Relaxed surfaces of ThCsCo4Ge2P2 (P4/mmm)

Miller indices refer to the conventional cell with roughly a = 4.0 Å, c = 11.9 Å. A slab's termination, or an adsorbate's site, needn't be the most stable one. Unless it was free, the lattice is the bulk crystal's, which may come from another functional.

A (001) slab with Cs beyond the crystal's formula (4 Co, 2 Cs, 2 Ge, 2 P and 1 Th atoms, net moment 4.6 μB), relaxed in r2SCAN:
11
Lattice="4.0544 0 0 0 4.0544 0 0 0 28.0803" pbc="T T F"
Cs 2.027 2.027 8.49
P 0 0 10.628
Co 2.027 0 11.549
Co 0 2.027 11.549
Ge 2.027 2.027 12.727
Th 0 0 14.04
Ge 2.027 2.027 15.354
Co 2.027 0 16.531
Co 0 2.027 16.531
P 0 0 17.453
Cs 2.027 2.027 19.591

A (001) slab (8 Co, 2 Cs, 4 Ge, 4 P and 2 Th atoms, net moment 9.3 μB), relaxed in r2SCAN:
20
Lattice="5.7338 0 0 0 5.7338 0 0 0 28.0803" pbc="T T F"
Cs 2.867 0 8.525
P 0 0 10.674
P 2.867 2.867 10.674
Co 1.426 1.441 11.554
Co 4.308 1.441 11.554
Co 1.426 4.293 11.554
Co 4.308 4.293 11.554
Ge 2.867 0 12.726
Ge 0 2.867 12.742
Th 0 0 14.04
Th 2.867 2.867 14.04
Ge 2.867 0 15.338
Ge 0 2.867 15.354
Co 1.441 1.426 16.526
Co 4.293 1.426 16.526
Co 1.441 4.308 16.526
Co 4.293 4.308 16.526
P 0 0 17.406
P 2.867 2.867 17.406
Cs 0 2.867 19.555
